Relaxed structures from a DFT study of Sn on Ga's site at the threading edge (a-type) dislocation in GaN (P63mc)

They can include metastable forms and reference structures, such as a clean host or a free molecule. Learned potentials proposed many of the starting structures, and made any amorphous part.

The defect in the perfect supercell (Ga335N336Sn, charge -1), relaxed in r2SCAN:
672
Lattice="17.5099 -19.2996 0 20.6935 19.2996 0 0 0 10.3674" pbc="T T T"
Ga 15.884 -14.655 0.003
Ga 19.136 -14.655 0.003
Ga 1.617 -0.973 0.003
Ga 36.586 -0.973 0.003
Ga 3.243 1.843 0.003
Ga 34.96 1.843 0.003
N 22.29 -14.702 1.948
N 11.139 -11.946 1.947
N 14.322 -11.941 1.948
N 17.51 -11.941 1.948
N 20.699 -11.941 1.948
N 23.881 -11.945 1.947
N 9.549 -9.19 1.947
N 12.732 -9.186 1.947
N 15.917 -9.186 1.947
N 19.103 -9.185 1.947
N 22.289 -9.186 1.947
N 25.471 -9.188 1.947
N 7.96 -6.434 1.947
N 11.142 -6.431 1.947
N 14.326 -6.43 1.947
N 17.511 -6.43 1.947
N 20.695 -6.43 1.947
N 23.879 -6.43 1.947
N 27.061 -6.433 1.947
N 30.243 -6.435 1.947
N 6.37 -3.679 1.947
N 9.553 -3.676 1.947
N 12.736 -3.675 1.947
N 15.919 -3.674 1.947
N 19.102 -3.674 1.947
N 22.285 -3.674 1.947
N 25.468 -3.675 1.947
N 28.651 -3.677 1.947
N 31.833 -3.679 1.947
N 4.78 -0.922 1.948
N 7.963 -0.919 1.947
N 11.146 -0.918 1.947
N 14.328 -0.918 1.947
N 17.511 -0.918 1.947
N 20.693 -0.918 1.947
N 23.876 -0.918 1.947
N 27.058 -0.919 1.947
N 30.24 -0.92 1.948
N 33.423 -0.922 1.948
N 6.375 1.84 1.948
N 9.556 1.839 1.947
N 12.738 1.839 1.947
N 15.92 1.839 1.947
N 19.102 1.838 1.947
N 22.284 1.838 1.947
N 25.466 1.838 1.947
N 28.647 1.838 1.947
N 31.828 1.839 1.948
N 7.963 4.597 1.947
N 11.146 4.596 1.947
N 14.328 4.595 1.947
N 17.511 4.595 1.947
N 20.693 4.594 1.947
N 23.875 4.595 1.947
N 27.058 4.595 1.947
N 30.24 4.596 1.947
N 33.424 4.597 1.947
N 9.554 7.353 1.947
N 12.736 7.351 1.947
N 15.919 7.351 1.947
N 19.102 7.35 1.947
N 22.284 7.35 1.947
N 25.467 7.351 1.947
N 28.65 7.352 1.947
N 11.144 10.109 1.947
N 14.326 10.107 1.947
N 17.509 10.106 1.947
N 20.693 10.106 1.947
N 23.877 10.106 1.947
N 27.06 10.107 1.947
N 15.916 12.861 1.947
N 19.101 12.862 1.947
N 22.285 12.862 1.947
N 25.47 12.862 1.947
N 17.507 15.616 1.948
N 20.693 15.618 1.947
N 23.88 15.616 1.948
N 15.917 -14.7 1.952
N 19.103 -14.699 1.952
N 1.596 -0.923 1.952
N 36.608 -0.923 1.952
N 3.189 1.837 1.953
N 35.015 1.836 1.952
N 17.51 -17.462 2.054
Ga 14.318 -15.619 2.59
Ga 17.51 -15.582 2.629
Ga 20.702 -15.618 2.59
Ga 12.73 -12.862 2.587
Ga 22.291 -12.861 2.587
Ga 15.914 -12.85 2.589
Ga 19.106 -12.849 2.589
Ga 11.141 -10.107 2.586
Ga 14.324 -10.101 2.587
Ga 17.51 -10.099 2.587
Ga 20.697 -10.1 2.587
Ga 23.88 -10.106 2.586
Ga 27.062 -10.108 2.586
Ga 9.552 -7.352 2.586
Ga 25.469 -7.351 2.586
Ga 28.651 -7.353 2.586
Ga 12.734 -7.348 2.586
Ga 15.918 -7.347 2.586
Ga 19.103 -7.346 2.586
Ga 22.287 -7.347 2.586
Ga 4.781 -4.602 2.587
Ga 7.963 -4.597 2.586
Ga 11.144 -4.594 2.586
Ga 14.327 -4.592 2.586
Ga 17.511 -4.592 2.586
Ga 20.694 -4.592 2.586
Ga 23.877 -4.593 2.586
Ga 27.059 -4.595 2.586
Ga 30.24 -4.598 2.586
Ga 3.196 -1.85 2.589
Ga 35.007 -1.85 2.589
Ga 6.375 -1.842 2.587
Ga 9.556 -1.839 2.586
Ga 12.737 -1.837 2.586
Ga 15.919 -1.836 2.586
Ga 19.102 -1.836 2.586
Ga 22.284 -1.837 2.586
Ga 25.466 -1.838 2.586
Ga 28.648 -1.84 2.586
Ga 31.828 -1.843 2.587
Ga 1.627 0.898 2.629
Ga 4.792 0.915 2.589
Ga 7.968 0.918 2.587
Ga 11.148 0.919 2.586
Ga 14.329 0.92 2.586
Ga 17.511 0.92 2.586
Ga 20.693 0.92 2.586
Ga 23.875 0.919 2.586
Ga 27.056 0.919 2.586
Ga 30.235 0.917 2.587
Ga 33.411 0.914 2.589
Ga 36.576 0.898 2.629
Ga 6.374 3.678 2.587
Ga 9.556 3.677 2.586
Ga 12.737 3.676 2.586
Ga 15.919 3.676 2.586
Ga 19.102 3.676 2.586
Ga 22.284 3.676 2.586
Ga 25.466 3.676 2.586
Ga 28.648 3.676 2.586
Ga 31.829 3.678 2.587
Ga 7.963 6.436 2.586
Ga 11.145 6.434 2.586
Ga 14.327 6.432 2.586
Ga 17.51 6.432 2.586
Ga 20.693 6.432 2.586
Ga 23.876 6.432 2.586
Ga 27.059 6.433 2.586
Ga 30.241 6.435 2.586
Ga 12.734 9.189 2.586
Ga 15.917 9.188 2.586
Ga 19.101 9.187 2.586
Ga 22.285 9.188 2.586
Ga 25.469 9.188 2.586
Ga 28.652 9.19 2.586
Ga 14.324 11.944 2.586
Ga 17.508 11.943 2.586
Ga 20.693 11.942 2.586
Ga 23.878 11.943 2.586
Ga 27.063 11.944 2.586
Ga 15.912 14.697 2.587
Ga 19.1 14.697 2.587
Ga 22.287 14.697 2.587
Ga 20.694 17.451 2.59
N 14.321 -15.621 4.54
N 20.699 -15.62 4.54
N 12.732 -12.863 4.54
N 15.916 -12.858 4.54
N 19.104 -12.857 4.54
N 22.288 -12.863 4.54
N 11.142 -10.107 4.539
N 14.325 -10.103 4.539
N 17.51 -10.103 4.54
N 20.696 -10.103 4.539
N 23.879 -10.106 4.539
N 27.061 -10.109 4.539
N 9.552 -7.352 4.539
N 25.469 -7.351 4.539
N 28.651 -7.353 4.539
N 12.735 -7.349 4.539
N 15.919 -7.348 4.539
N 19.102 -7.347 4.539
N 22.286 -7.348 4.539
N 4.779 -4.6 4.539
N 7.962 -4.596 4.539
N 11.145 -4.594 4.539
N 14.328 -4.593 4.539
N 17.511 -4.592 4.539
N 20.694 -4.592 4.539
N 23.876 -4.593 4.539
N 27.059 -4.595 4.539
N 30.241 -4.597 4.539
N 3.19 -1.844 4.54
N 6.372 -1.84 4.54
N 9.555 -1.838 4.539
N 12.737 -1.837 4.539
N 15.919 -1.836 4.539
N 19.102 -1.836 4.539
N 22.284 -1.837 4.539
N 25.467 -1.838 4.539
N 28.649 -1.839 4.539
N 31.831 -1.841 4.54
N 35.013 -1.844 4.54
N 4.784 0.917 4.54
N 7.966 0.918 4.539
N 11.147 0.919 4.539
N 14.329 0.92 4.539
N 17.511 0.92 4.539
N 20.693 0.92 4.539
N 23.875 0.919 4.539
N 27.057 0.919 4.539
N 30.238 0.918 4.539
N 33.419 0.917 4.54
N 6.372 3.677 4.54
N 9.554 3.677 4.539
N 12.737 3.676 4.539
N 15.919 3.676 4.539
N 19.102 3.676 4.539
N 22.284 3.676 4.539
N 25.467 3.676 4.539
N 28.649 3.676 4.539
N 31.832 3.677 4.54
N 7.962 6.435 4.539
N 11.144 6.433 4.539
N 14.327 6.433 4.539
N 17.51 6.432 4.539
N 20.693 6.432 4.539
N 23.876 6.432 4.539
N 27.059 6.433 4.539
N 30.242 6.434 4.539
N 12.734 9.189 4.539
N 15.917 9.188 4.539
N 19.101 9.188 4.539
N 22.285 9.188 4.539
N 25.469 9.189 4.539
N 28.652 9.19 4.539
N 14.324 11.944 4.539
N 17.508 11.944 4.539
N 20.693 11.944 4.539
N 23.878 11.944 4.539
N 27.063 11.945 4.539
N 15.914 14.7 4.539
N 19.1 14.7 4.54
N 22.286 14.7 4.54
N 20.694 17.456 4.54
N 17.51 -15.614 4.568
N 1.6 0.914 4.568
N 36.603 0.914 4.568
Ga 17.51 -17.462 5.185
Ga 15.904 -14.691 5.18
Ga 19.116 -14.691 5.18
Ga 22.294 -14.699 5.179
Ga 11.138 -11.944 5.178
Ga 14.321 -11.939 5.178
Ga 17.51 -11.939 5.179
Ga 20.7 -11.938 5.178
Ga 23.882 -11.943 5.178
Ga 9.549 -9.189 5.178
Ga 12.732 -9.185 5.178
Ga 15.917 -9.184 5.178
Ga 19.103 -9.184 5.178
Ga 22.289 -9.185 5.178
Ga 25.471 -9.188 5.178
Ga 7.96 -6.434 5.178
Ga 11.143 -6.431 5.178
Ga 14.326 -6.43 5.178
Ga 17.51 -6.429 5.178
Ga 20.695 -6.429 5.178
Ga 23.878 -6.43 5.178
Ga 27.06 -6.433 5.178
Ga 30.243 -6.435 5.178
Ga 6.371 -3.679 5.178
Ga 9.553 -3.676 5.178
Ga 12.736 -3.675 5.178
Ga 15.919 -3.674 5.178
Ga 19.102 -3.674 5.178
Ga 22.285 -3.674 5.178
Ga 25.468 -3.675 5.178
Ga 28.65 -3.677 5.178
Ga 31.832 -3.68 5.178
Ga 1.596 -0.938 5.18
Ga 4.783 -0.923 5.179
Ga 7.965 -0.92 5.178
Ga 11.146 -0.919 5.178
Ga 14.328 -0.918 5.178
Ga 17.511 -0.918 5.178
Ga 20.693 -0.918 5.178
Ga 23.875 -0.918 5.178
Ga 27.057 -0.919 5.178
Ga 30.239 -0.921 5.178
Ga 33.421 -0.923 5.179
Ga 36.607 -0.938 5.18
Ga 3.203 1.844 5.18
Ga 6.378 1.839 5.178
Ga 9.557 1.839 5.178
Ga 12.738 1.839 5.178
Ga 15.92 1.839 5.178
Ga 19.102 1.839 5.178
Ga 22.284 1.838 5.178
Ga 25.466 1.838 5.178
Ga 28.646 1.838 5.178
Ga 31.826 1.839 5.178
Ga 35.001 1.844 5.18
Ga 7.965 4.598 5.178
Ga 11.146 4.596 5.178
Ga 14.328 4.595 5.178
Ga 17.51 4.595 5.178
Ga 20.693 4.595 5.178
Ga 23.875 4.595 5.178
Ga 27.057 4.595 5.178
Ga 30.239 4.597 5.178
Ga 33.419 4.6 5.179
Ga 9.554 7.354 5.178
Ga 12.736 7.352 5.178
Ga 15.918 7.351 5.178
Ga 19.101 7.35 5.178
Ga 22.285 7.35 5.178
Ga 25.467 7.351 5.178
Ga 28.65 7.353 5.178
Ga 11.143 10.109 5.178
Ga 14.326 10.107 5.178
Ga 17.509 10.106 5.178
Ga 20.693 10.105 5.178
Ga 23.877 10.106 5.178
Ga 27.06 10.107 5.178
Ga 15.916 12.861 5.178
Ga 19.101 12.86 5.178
Ga 22.286 12.86 5.178
Ga 25.471 12.861 5.178
Ga 17.505 15.614 5.178
Ga 20.693 15.613 5.179
Ga 23.881 15.614 5.178
N 15.905 -14.693 7.13
N 19.115 -14.692 7.13
N 22.292 -14.701 7.133
N 11.139 -11.945 7.131
N 14.321 -11.94 7.131
N 17.51 -11.941 7.132
N 20.699 -11.939 7.131
N 23.881 -11.944 7.131
N 9.549 -9.19 7.131
N 12.732 -9.186 7.13
N 15.917 -9.185 7.131
N 19.103 -9.185 7.131
N 22.289 -9.185 7.13
N 25.471 -9.188 7.131
N 7.96 -6.434 7.131
N 11.142 -6.431 7.13
N 14.326 -6.43 7.131
N 17.511 -6.429 7.131
N 20.695 -6.43 7.131
N 23.879 -6.43 7.131
N 27.061 -6.433 7.131
N 30.243 -6.435 7.131
N 6.37 -3.679 7.131
N 9.553 -3.676 7.131
N 12.736 -3.674 7.131
N 15.919 -3.674 7.131
N 19.102 -3.674 7.131
N 22.285 -3.674 7.131
N 25.468 -3.675 7.131
N 28.65 -3.677 7.131
N 31.833 -3.679 7.131
N 1.596 -0.936 7.13
N 4.78 -0.922 7.132
N 7.963 -0.919 7.131
N 11.146 -0.918 7.131
N 14.328 -0.918 7.131
N 17.511 -0.918 7.131
N 20.693 -0.918 7.131
N 23.876 -0.918 7.131
N 27.058 -0.919 7.131
N 30.24 -0.92 7.131
N 33.423 -0.922 7.132
N 36.608 -0.936 7.13
N 3.201 1.843 7.13
N 6.377 1.84 7.131
N 9.557 1.839 7.131
N 12.738 1.839 7.131
N 15.92 1.839 7.131
N 19.102 1.838 7.131
N 22.284 1.838 7.131
N 25.466 1.838 7.131
N 28.647 1.839 7.131
N 31.827 1.839 7.131
N 35.003 1.843 7.13
N 7.964 4.597 7.131
N 11.146 4.596 7.131
N 14.328 4.595 7.131
N 17.511 4.595 7.131
N 20.693 4.594 7.131
N 23.875 4.595 7.131
N 27.057 4.595 7.131
N 30.239 4.596 7.131
N 33.422 4.598 7.133
N 9.554 7.353 7.131
N 12.736 7.351 7.131
N 15.919 7.351 7.131
N 19.101 7.35 7.131
N 22.284 7.35 7.131
N 25.467 7.351 7.131
N 28.65 7.352 7.131
N 11.144 10.109 7.131
N 14.326 10.106 7.131
N 17.509 10.106 7.131
N 20.693 10.106 7.131
N 23.877 10.106 7.131
N 27.06 10.107 7.13
N 15.916 12.861 7.13
N 19.101 12.861 7.131
N 22.286 12.861 7.131
N 25.47 12.861 7.13
N 17.506 15.615 7.131
N 20.693 15.616 7.133
N 23.881 15.615 7.131
N 17.51 -17.462 7.159
Ga 17.51 -15.59 7.723
Ga 1.621 0.902 7.723
Ga 36.583 0.902 7.723
Ga 14.317 -15.618 7.771
Ga 20.703 -15.618 7.771
Ga 12.729 -12.861 7.769
Ga 22.291 -12.86 7.769
Ga 15.913 -12.849 7.768
Ga 19.107 -12.849 7.769
Ga 11.141 -10.106 7.769
Ga 14.323 -10.1 7.769
Ga 17.51 -10.099 7.769
Ga 20.697 -10.1 7.769
Ga 23.88 -10.105 7.77
Ga 27.062 -10.108 7.77
Ga 9.552 -7.352 7.769
Ga 25.469 -7.35 7.77
Ga 28.651 -7.353 7.77
Ga 12.734 -7.348 7.769
Ga 15.918 -7.346 7.77
Ga 19.103 -7.346 7.77
Ga 22.287 -7.347 7.77
Ga 4.781 -4.603 7.769
Ga 7.963 -4.597 7.769
Ga 11.145 -4.594 7.77
Ga 14.327 -4.592 7.77
Ga 17.511 -4.592 7.77
Ga 20.694 -4.592 7.77
Ga 23.877 -4.593 7.77
Ga 27.059 -4.595 7.77
Ga 30.24 -4.598 7.77
Ga 3.195 -1.851 7.769
Ga 35.008 -1.851 7.769
Ga 6.375 -1.842 7.769
Ga 9.556 -1.839 7.77
Ga 12.737 -1.837 7.77
Ga 15.919 -1.836 7.77
Ga 19.102 -1.836 7.77
Ga 22.284 -1.837 7.77
Ga 25.466 -1.838 7.77
Ga 28.647 -1.84 7.77
Ga 31.828 -1.843 7.77
Ga 4.793 0.916 7.769
Ga 7.969 0.918 7.769
Ga 11.148 0.919 7.77
Ga 14.329 0.92 7.77
Ga 17.511 0.92 7.77
Ga 20.693 0.92 7.77
Ga 23.875 0.919 7.77
Ga 27.055 0.919 7.77
Ga 30.235 0.917 7.769
Ga 33.411 0.915 7.769
Ga 6.375 3.678 7.77
Ga 9.556 3.677 7.77
Ga 12.737 3.676 7.77
Ga 15.919 3.676 7.77
Ga 19.102 3.676 7.77
Ga 22.284 3.676 7.77
Ga 25.466 3.676 7.77
Ga 28.648 3.676 7.77
Ga 31.828 3.677 7.769
Ga 7.963 6.436 7.77
Ga 11.145 6.434 7.77
Ga 14.327 6.432 7.77
Ga 17.51 6.432 7.77
Ga 20.693 6.432 7.77
Ga 23.876 6.432 7.77
Ga 27.058 6.433 7.77
Ga 30.241 6.435 7.77
Ga 12.734 9.189 7.77
Ga 15.918 9.188 7.77
Ga 19.101 9.187 7.77
Ga 22.285 9.187 7.77
Ga 25.469 9.188 7.77
Ga 28.652 9.19 7.769
Ga 14.324 11.943 7.77
Ga 17.508 11.942 7.77
Ga 20.693 11.942 7.77
Ga 23.878 11.943 7.77
Ga 27.063 11.944 7.769
Ga 15.912 14.697 7.769
Ga 19.099 14.696 7.769
Ga 22.288 14.697 7.769
Ga 20.694 17.45 7.771
N 14.324 -15.622 9.728
N 20.697 -15.621 9.728
N 17.51 -15.519 9.69
N 12.731 -12.862 9.723
N 22.289 -12.861 9.723
N 15.911 -12.84 9.722
N 19.11 -12.839 9.722
N 11.142 -10.107 9.723
N 14.323 -10.097 9.722
N 17.51 -10.098 9.723
N 20.698 -10.096 9.722
N 23.879 -10.105 9.723
N 27.061 -10.109 9.723
N 9.552 -7.352 9.722
N 25.469 -7.35 9.723
N 28.651 -7.353 9.723
N 12.734 -7.347 9.722
N 15.918 -7.345 9.723
N 19.103 -7.345 9.723
N 22.287 -7.346 9.722
N 4.784 -4.605 9.722
N 7.964 -4.598 9.722
N 11.145 -4.593 9.722
N 14.328 -4.592 9.723
N 17.511 -4.591 9.723
N 20.694 -4.591 9.723
N 23.877 -4.592 9.723
N 27.058 -4.595 9.723
N 30.239 -4.598 9.723
N 3.203 -1.858 9.722
N 35.001 -1.858 9.723
N 6.377 -1.843 9.723
N 9.557 -1.839 9.723
N 12.738 -1.837 9.723
N 15.92 -1.836 9.723
N 19.102 -1.836 9.723
N 22.284 -1.836 9.723
N 25.466 -1.838 9.723
N 28.647 -1.84 9.723
N 31.826 -1.844 9.723
N 1.683 0.867 9.691
N 4.803 0.913 9.723
N 7.972 0.917 9.722
N 11.149 0.919 9.723
N 14.329 0.92 9.723
N 17.511 0.92 9.723
N 20.693 0.92 9.723
N 23.874 0.919 9.723
N 27.054 0.918 9.723
N 30.231 0.916 9.722
N 33.401 0.912 9.723
N 36.521 0.867 9.691
N 6.374 3.677 9.723
N 9.555 3.677 9.723
N 12.737 3.676 9.723
N 15.919 3.676 9.723
N 19.102 3.676 9.723
N 22.284 3.676 9.723
N 25.466 3.676 9.723
N 28.648 3.676 9.723
N 31.83 3.676 9.723
N 7.962 6.435 9.723
N 11.144 6.433 9.723
N 14.327 6.432 9.723
N 17.51 6.432 9.723
N 20.693 6.432 9.723
N 23.876 6.432 9.723
N 27.059 6.433 9.723
N 30.242 6.434 9.723
N 12.734 9.188 9.723
N 15.917 9.188 9.723
N 19.101 9.188 9.723
N 22.285 9.188 9.723
N 25.469 9.188 9.723
N 28.653 9.189 9.723
N 14.322 11.942 9.722
N 17.508 11.943 9.723
N 20.693 11.943 9.723
N 23.878 11.943 9.723
N 27.064 11.943 9.722
N 15.909 14.694 9.722
N 19.099 14.698 9.723
N 22.288 14.698 9.723
N 20.694 17.458 9.728
Sn 17.51 -17.461 10.356
Ga 22.3 -14.696 10.363
Ga 11.137 -11.943 10.362
Ga 14.314 -11.928 10.363
Ga 17.51 -11.929 10.363
Ga 20.706 -11.927 10.363
Ga 23.884 -11.942 10.362
Ga 9.549 -9.189 10.361
Ga 12.73 -9.182 10.362
Ga 15.917 -9.181 10.362
Ga 19.104 -9.181 10.362
Ga 22.291 -9.181 10.362
Ga 25.471 -9.188 10.362
Ga 7.961 -6.435 10.361
Ga 11.142 -6.43 10.361
Ga 14.326 -6.429 10.361
Ga 17.51 -6.428 10.362
Ga 20.695 -6.428 10.362
Ga 23.879 -6.429 10.362
Ga 27.06 -6.433 10.362
Ga 30.242 -6.436 10.362
Ga 6.373 -3.682 10.362
Ga 9.554 -3.676 10.362
Ga 12.736 -3.674 10.361
Ga 15.919 -3.673 10.362
Ga 19.102 -3.673 10.362
Ga 22.285 -3.674 10.362
Ga 25.468 -3.675 10.362
Ga 28.649 -3.678 10.362
Ga 31.83 -3.682 10.362
Ga 4.791 -0.927 10.363
Ga 7.968 -0.921 10.362
Ga 11.147 -0.919 10.362
Ga 14.329 -0.918 10.362
Ga 17.511 -0.917 10.362
Ga 20.693 -0.918 10.362
Ga 23.875 -0.918 10.362
Ga 27.056 -0.919 10.362
Ga 30.236 -0.922 10.362
Ga 33.413 -0.928 10.363
Ga 6.391 1.839 10.363
Ga 9.561 1.839 10.362
Ga 12.739 1.839 10.362
Ga 15.92 1.839 10.362
Ga 19.102 1.839 10.362
Ga 22.283 1.838 10.362
Ga 25.464 1.838 10.362
Ga 28.642 1.838 10.362
Ga 31.813 1.839 10.363
Ga 7.967 4.598 10.362
Ga 11.147 4.596 10.362
Ga 14.328 4.595 10.362
Ga 17.51 4.595 10.362
Ga 20.693 4.595 10.362
Ga 23.875 4.595 10.362
Ga 27.056 4.596 10.362
Ga 30.237 4.598 10.362
Ga 33.414 4.603 10.363
Ga 19.101 7.35 10.362
Ga 9.554 7.354 10.362
Ga 12.736 7.351 10.362
Ga 15.918 7.35 10.362
Ga 22.284 7.35 10.362
Ga 25.467 7.351 10.362
Ga 28.649 7.353 10.362
Ga 11.143 10.109 10.362
Ga 14.325 10.105 10.362
Ga 17.509 10.105 10.362
Ga 20.693 10.105 10.362
Ga 23.877 10.105 10.362
Ga 27.061 10.106 10.362
Ga 15.914 12.857 10.362
Ga 19.1 12.858 10.362
Ga 22.286 12.858 10.362
Ga 25.473 12.858 10.362
Ga 17.499 15.603 10.363
Ga 20.693 15.607 10.363
Ga 23.887 15.603 10.363
